Relaxed point defects in GaIr2 (Pm)

Each is one defect in a periodic cell, named by the atoms that it adds and removes. Nearby atoms may have rearranged, and its site needn't be the most stable one. Unless it was free, the lattice is the bulk crystal's, which may come from another functional.

One Ir vacancy (Ga36Ir71), relaxed in r2SCAN:
107
Lattice="9.1838 0 -0.0138 -13.7758 -8.4495 0.0207 -19.8666 0 -19.5578" pbc="T T T"
Ga -29.176 -8.442 -19.465
Ga -24.57 -8.442 -19.469
Ga -24.57 -5.641 -19.469
Ga -19.992 -5.64 -19.479
Ga -19.989 -2.812 -19.463
Ga -15.397 -2.821 -19.47
Ir -28.469 -7.041 -17.396
Ir -23.904 -7.041 -17.355
Ir -23.888 -4.255 -17.378
Ir -19.307 -4.252 -17.398
Ir -19.297 -1.378 -17.385
Ir -14.715 -1.381 -17.405
Ir -12.412 -0.092 -17.36
Ir -21.599 -5.583 -17.317
Ir -26.188 -5.541 -17.34
Ir -21.599 -2.809 -17.301
Ir -17.007 -2.824 -17.308
Ir -17.007 -0.05 -17.324
Ga -18.57 -5.627 -15.252
Ga -13.972 -2.829 -15.253
Ga -13.978 -0.006 -15.259
Ga -23.171 -8.39 -15.198
Ga -23.171 -5.693 -15.198
Ga -18.564 -2.804 -15.246
Ir -25.509 -7.041 -15.129
Ir -20.834 -7.041 -15.121
Ir -20.78 -4.237 -15.086
Ir -16.184 -4.241 -15.091
Ir -16.188 -1.396 -15.093
Ir -11.593 -1.392 -15.098
Ga -25.479 -8.405 -13.01
Ga -20.998 -8.402 -13.013
Ir -18.637 -7.041 -13.043
Ga -20.998 -5.68 -13.013
Ga -16.295 -5.677 -13.024
Ir -14.048 -4.295 -13.035
Ir -18.641 -4.213 -13.026
Ga -16.354 -2.817 -13.024
Ga -11.762 -2.816 -13.031
Ir -14.049 -1.42 -13.033
Ir -9.456 -1.338 -13.042
Ir -11.877 -4.24 -10.961
Ir -11.872 -1.401 -10.954
Ir -7.285 -1.393 -10.968
Ga -23.289 -8.392 -10.865
Ir -20.891 -7.041 -10.887
Ir -16.42 -7.041 -10.917
Ga -14.105 -5.691 -10.879
Ir -16.464 -4.232 -10.947
Ga -18.693 -5.624 -10.825
Ga -14.126 -2.829 -10.826
Ga -9.534 -2.804 -10.833
Ga -4.918 -0.009 -10.845
Ir -13.416 -7.041 -8.768
Ir -18.051 -7.041 -8.695
Ir -15.711 -5.601 -8.687
Ir -11.124 -5.542 -8.664
Ir -13.436 -4.251 -8.728
Ir -8.83 -4.249 -8.717
Ir -11.119 -2.831 -8.7
Ir -6.527 -2.802 -8.707
Ir -8.844 -1.382 -8.735
Ir -4.238 -1.384 -8.724
Ir -6.532 -0.091 -8.67
Ir -1.935 -0.032 -8.708
Ga -17.282 -8.445 -6.617
Ga -12.704 -8.444 -6.627
Ga -12.704 -5.638 -6.627
Ga -8.098 -5.637 -6.631
Ga -8.103 -2.813 -6.637
Ga -3.511 -2.82 -6.644
Ir -14.963 -7.041 -6.472
Ir -10.411 -7.041 -6.462
Ir -5.787 -4.228 -6.469
Ir -1.195 -1.405 -6.475
Ir -10.37 -4.214 -6.443
Ir -5.778 -1.419 -6.45
Ir -12.798 -7.041 -4.474
Ir -8.211 -7.041 -4.492
Ir -8.204 -4.223 -4.481
Ir -3.615 -4.226 -4.495
Ir -3.612 -1.41 -4.488
Ir 0.977 -1.407 -4.502
Ga -14.988 -8.445 -4.264
Ga -10.397 -5.632 -4.264
Ga -5.805 -5.637 -4.278
Ga -5.798 -2.821 -4.264
Ga -1.206 -2.812 -4.271
Ga 3.379 -0.001 -4.285
Ir -7.355 -8.446 -2.317
Ir -7.355 -5.636 -2.317
Ir -2.764 -5.631 -2.32
Ir -2.76 -2.82 -2.324
Ir 1.832 -2.813 -2.331
Ir 1.828 -0.002 -2.327
Ir -9.615 -7.041 -2.038
Ir -5.021 -7.041 -2.047
Ir -5.018 -4.222 -2.029
Ir -0.423 -4.222 -2.035
Ir -0.426 -1.411 -2.036
Ir 4.169 -1.411 -2.042
Ir 2.152 -4.225 -0.057
Ir 6.744 -1.408 -0.064
Ir -6.989 -7.041 -0.029
Ir -2.424 -7.041 -0.029
Ir -2.433 -4.232 -0.04
Ir 2.158 -1.401 -0.047
